Relaxed structures: Im-3m Fe(100) on Fm-3m SrO(100)

8 cells of Fe(100) on 5 of SrO(100), with [011] along [01-3]; the film is strained by +0.8% and +0.8% in the plane and −0.9% along its normal. The learned potential PET-MAD placed the film on the substrate, for up to three pairs of terminations. DFT then relaxed up to 6 Å on each side of the interface, with the rest of the substrate held and the rest of the film rigid, and the same atoms of each slab alone.

The interface (Fe72O35Sr35), relaxed in r2SCAN+rVV10:
142
Lattice="3.6408 7.2816 0 -7.2816 3.6408 0 0 0 43.2" pbc="T T F"
Sr 0 0 6.776
O -1.821 1.816 6.847
Sr -3.641 3.641 6.776
Sr 0 3.641 6.776
O -5.462 5.457 6.847
O -1.822 5.457 6.847
O 1.819 5.457 6.847
Sr -3.641 7.282 6.776
Sr 0 7.282 6.776
O -1.822 9.098 6.847
O -0.001 0.001 9.327
Sr -1.82 1.822 9.326
O -3.642 3.642 9.327
O -0.001 3.642 9.327
Sr -5.461 5.463 9.326
Sr -1.82 5.463 9.326
Sr 1.821 5.463 9.326
O -3.642 7.283 9.327
O -0.001 7.283 9.327
Sr -1.82 9.104 9.326
Sr 0 0 11.907
O -1.82 1.82 11.907
Sr -3.641 3.641 11.907
Sr 0 3.641 11.907
O -5.461 5.461 11.907
O -1.82 5.461 11.907
O 1.82 5.461 11.907
Sr -3.641 7.282 11.907
Sr 0 7.282 11.907
O -1.82 9.102 11.907
O 0 0 14.482
Sr -1.82 1.82 14.482
O -3.641 3.641 14.482
O 0 3.641 14.482
Sr -5.461 5.461 14.482
Sr -1.82 5.461 14.482
Sr 1.82 5.461 14.482
O -3.641 7.282 14.482
O 0 7.282 14.482
Sr -1.82 9.102 14.482
Sr 0 0 17.056
O -1.82 1.82 17.056
Sr -3.641 3.641 17.056
Sr 0 3.641 17.056
O -5.461 5.461 17.056
O -1.82 5.461 17.056
O 1.82 5.461 17.056
Sr -3.641 7.282 17.056
Sr 0 7.282 17.056
O -1.82 9.102 17.056
Sr -1.824 1.824 19.641
O -3.623 3.615 19.626
Sr -5.459 5.472 19.603
Sr -1.82 5.451 19.597
O -3.657 7.31 19.628
O 3.59 7.284 19.642
Sr -1.817 9.102 19.608
O 0.002 3.638 19.65
Sr 1.825 5.455 19.658
O 0.053 7.28 19.653
O -1.778 5.416 21.98
O -5.508 5.511 22.004
O -1.822 9.124 22.027
Sr -7.207 3.662 22.198
Sr -3.697 3.684 22.206
Sr -3.576 7.253 22.203
Sr -0.075 7.253 22.22
Sr 0 3.635 22.258
O -1.881 1.74 22.491
O 1.901 5.501 22.497
Fe -2.012 1.536 24.483
Fe 2.124 5.627 24.499
Fe 0.681 2.041 24.947
Fe -5.767 2.922 24.936
Fe -0.523 5.006 25.009
Fe -1.417 7.63 25.02
Fe -3.034 4.046 25.103
Fe -4.071 6.587 25.103
Fe -0.425 0.253 26.087
Fe 0.572 6.777 26.134
Fe -3.947 2.12 26.229
Fe -1.22 3.038 26.241
Fe 1.388 3.99 26.22
Fe -3.209 8.526 26.247
Fe -4.938 4.788 26.338
Fe -2.212 5.831 26.388
Fe -2.153 1.221 27.627
Fe 2.309 5.807 27.629
Fe 0.53 2.109 27.669
Fe -5.865 3.008 27.669
Fe -3.083 3.935 27.712
Fe -0.368 4.894 27.688
Fe -4.069 6.698 27.711
Fe -1.274 7.637 27.686
Fe -0.385 0.303 29.081
Fe -4.009 2.131 29.092
Fe -1.274 3.04 29.093
Fe 1.427 3.967 29.094
Fe -4.94 4.85 29.103
Fe -2.2 5.792 29.108
Fe 0.536 6.708 29.085
Fe -3.129 8.514 29.092
Fe -2.202 1.227 30.508
Fe 0.529 2.138 30.508
Fe -5.842 3.048 30.508
Fe -3.112 3.958 30.508
Fe -0.381 4.868 30.508
Fe 2.349 5.778 30.508
Fe -4.022 6.689 30.508
Fe -1.291 7.599 30.508
Fe -0.381 0.317 31.923
Fe -4.022 2.138 31.923
Fe -1.291 3.048 31.923
Fe 1.439 3.958 31.923
Fe -4.932 4.868 31.923
Fe -2.202 5.778 31.923
Fe 0.529 6.689 31.923
Fe -3.112 8.509 31.923
Fe -2.202 1.227 33.337
Fe 0.529 2.138 33.337
Fe -5.842 3.048 33.337
Fe -3.112 3.958 33.337
Fe -0.381 4.868 33.337
Fe 2.349 5.778 33.337
Fe -4.022 6.689 33.337
Fe -1.291 7.599 33.337
Fe -0.381 0.317 34.752
Fe -4.022 2.138 34.752
Fe -1.291 3.048 34.752
Fe 1.439 3.958 34.752
Fe -4.932 4.868 34.752
Fe -2.202 5.778 34.752
Fe 0.529 6.689 34.752
Fe -3.112 8.509 34.752
Fe -2.202 1.227 36.167
Fe 0.529 2.138 36.167
Fe -5.842 3.048 36.167
Fe -3.112 3.958 36.167
Fe -0.381 4.868 36.167
Fe 2.349 5.778 36.167
Fe -4.022 6.689 36.167
Fe -1.291 7.599 36.167

The strained slab of Im-3m Fe(100) alone (Fe72), relaxed in r2SCAN+rVV10:
72
Lattice="3.6408 7.2816 0 -7.2816 3.6408 0 0 0 25.6" pbc="T T F"
Fe 0.289 1.761 7.173
Fe -3.352 3.581 7.173
Fe -0.622 4.491 7.173
Fe 2.109 5.401 7.173
Fe -4.262 6.312 7.173
Fe -1.532 7.222 7.173
Fe 1.199 8.132 7.173
Fe -2.442 9.952 7.173
Fe -1.532 2.671 8.527
Fe 1.199 3.581 8.527
Fe -5.173 4.492 8.527
Fe -2.442 5.402 8.527
Fe 0.289 6.312 8.527
Fe 3.019 7.222 8.527
Fe -3.352 8.132 8.527
Fe -0.622 9.043 8.527
Fe 0.289 1.761 9.953
Fe -3.352 3.582 9.953
Fe -0.622 4.492 9.953
Fe 2.109 5.402 9.953
Fe -4.262 6.312 9.953
Fe -1.532 7.223 9.953
Fe 1.199 8.133 9.953
Fe -2.442 9.953 9.953
Fe -1.532 2.671 11.388
Fe 1.199 3.582 11.388
Fe -5.173 4.492 11.388
Fe -2.442 5.402 11.388
Fe 0.289 6.312 11.388
Fe 3.019 7.222 11.388
Fe -3.352 8.133 11.388
Fe -0.622 9.043 11.388
Fe 0.289 1.761 12.8
Fe -3.352 3.582 12.8
Fe -0.622 4.492 12.8
Fe 2.109 5.402 12.8
Fe -4.262 6.312 12.8
Fe -1.532 7.222 12.8
Fe 1.199 8.133 12.8
Fe -2.442 9.953 12.8
Fe -1.532 2.671 14.215
Fe 1.199 3.582 14.215
Fe -5.173 4.492 14.215
Fe -2.442 5.402 14.215
Fe 0.289 6.312 14.215
Fe 3.019 7.222 14.215
Fe -3.352 8.133 14.215
Fe -0.622 9.043 14.215
Fe 0.289 1.761 15.629
Fe -3.352 3.582 15.629
Fe -0.622 4.492 15.629
Fe 2.109 5.402 15.629
Fe -4.262 6.312 15.629
Fe -1.532 7.222 15.629
Fe 1.199 8.133 15.629
Fe -2.442 9.953 15.629
Fe -1.532 2.671 17.044
Fe 1.199 3.582 17.044
Fe -5.173 4.492 17.044
Fe -2.442 5.402 17.044
Fe 0.289 6.312 17.044
Fe 3.019 7.222 17.044
Fe -3.352 8.133 17.044
Fe -0.622 9.043 17.044
Fe 0.289 1.761 18.459
Fe -3.352 3.582 18.459
Fe -0.622 4.492 18.459
Fe 2.109 5.402 18.459
Fe -4.262 6.312 18.459
Fe -1.532 7.222 18.459
Fe 1.199 8.133 18.459
Fe -2.442 9.953 18.459
